Relaxed structures from a DFT study of the aqueous cleavage of the Si-C bond of SiF3-CH(SiH3)2 (a cluster model of SiC or SiCO) by OH⁻; 3 further explicit waters

They can include metastable forms and fragments. Learned potentials proposed many of the starting structures.

The reactants' complex (1 C, 3 F, 14 H, 4 O and 3 Si atoms, charge -1, singlet), relaxed in B3LYP-D4 in a continuum of water:
25
pbc="F F F"
F 2.353 1.73 0.507
Si 0.773 1.972 0.565
F 0.56 3.096 1.681
F 0.418 2.682 -0.822
C -0.182 0.468 0.869
Si -2.04 0.759 1.122
Si 0.501 -0.649 2.241
O -1.406 0.704 -2.533
O 2.907 -0.873 -1.242
O 0.438 -1.1 -2.086
O -0.667 -2.842 -0.482
H -0.096 -0.114 -0.069
H -2.763 -0.462 0.698
H -2.513 1.928 0.343
H -2.301 1.011 2.561
H 0.848 0.18 3.423
H -0.546 -1.621 2.634
H 1.709 -1.365 1.774
H -0.672 0.025 -2.351
H 2.989 -0.018 -0.796
H -0.252 -2.159 -1.112
H 0.536 -1.54 -2.944
H -1.042 1.551 -2.24
H -1.494 -2.437 -0.185
H 1.942 -0.924 -1.556

The products' complex (1 C, 3 F, 14 H, 4 O and 3 Si atoms, charge -1, singlet), relaxed in B3LYP-D4 in a continuum of water:
25
pbc="F F F"
F -3.082 -2.179 2.118
Si -1.995 -1.456 1.12
F -2.373 -2.571 -0.092
F -1.627 -0.344 2.375
C 1.099 1.069 0.418
Si 2.855 0.944 -0.208
Si 0.202 2.679 0.104
O -2.522 -0.216 0.124
O -1.108 -0.182 -2.343
O 0.78 -2.072 -1.395
O -0.414 -2.018 1.107
H 1.095 0.872 1.505
H 2.897 1.082 -1.687
H 3.708 2.016 0.374
H 3.459 -0.366 0.152
H 0.209 3.02 -1.342
H -1.214 2.592 0.551
H 0.847 3.798 0.841
H -0.41 -0.831 -2.107
H -2.449 0.663 0.525
H -1.659 -0.142 -1.534
H 0.627 -2.948 -1.78
H 0.519 0.262 -0.056
H 0.17 -1.552 1.724
H 0.386 -2.121 -0.492

An intermediate (1 C, 3 F, 14 H, 4 O and 3 Si atoms, charge -1, singlet), relaxed in B3LYP-D4 in a continuum of water:
25
pbc="F F F"
F 0.271 -1.4 2.488
Si 0.474 -1.496 0.771
F 0.69 -1.774 -0.924
F 1.748 -2.514 1.034
C 0.799 0.345 0.62
Si 2.602 0.767 0.886
Si -0.321 1.383 1.705
O -1.581 1.377 -2.277
O -2.795 -0.748 -1.034
O 0.719 -0.009 -3.061
O -1.077 -2.134 0.614
H 0.595 0.647 -0.421
H 3.067 0.329 2.228
H 3.462 0.117 -0.137
H 2.818 2.237 0.794
H 0.206 1.527 3.087
H -0.429 2.754 1.133
H -1.697 0.83 1.785
H -1.422 2.069 -1.619
H -3.097 -1.359 -1.722
H -2.024 0.643 -1.781
H 0.774 -0.656 -2.332
H -0.058 0.542 -2.818
H -2.176 -1.279 -0.476
H -1.547 -2.199 1.458

An intermediate (1 C, 3 F, 14 H, 4 O and 3 Si atoms, charge -1, singlet), relaxed in B3LYP-D4 in a continuum of water:
25
pbc="F F F"
F 1.155 -0.644 2.523
Si -0.105 0.195 3.032
F 0.051 0.282 4.615
F -1.368 -0.748 2.804
C -0.625 -0.773 -0.801
Si -2.357 -1.271 -0.611
Si 0.446 -1.611 -1.995
O -0.735 1.84 -1.564
O 2.874 0.484 0.173
O -0.242 1.617 2.378
O 0.948 2.461 0.376
H -0.113 -0.66 0.169
H -2.663 -2.565 0.098
H -3.179 -0.266 0.138
H -3.02 -1.422 -1.945
H 1.793 -0.949 -2.093
H -0.119 -1.579 -3.379
H 0.804 -3.058 -1.782
H -0.711 0.777 -1.323
H 2.642 -0.017 -0.629
H 2.584 -0.089 0.902
H 0.267 1.979 1.512
H -0.35 1.908 -2.451
H 0.333 2.29 -0.403
H 1.688 1.818 0.255
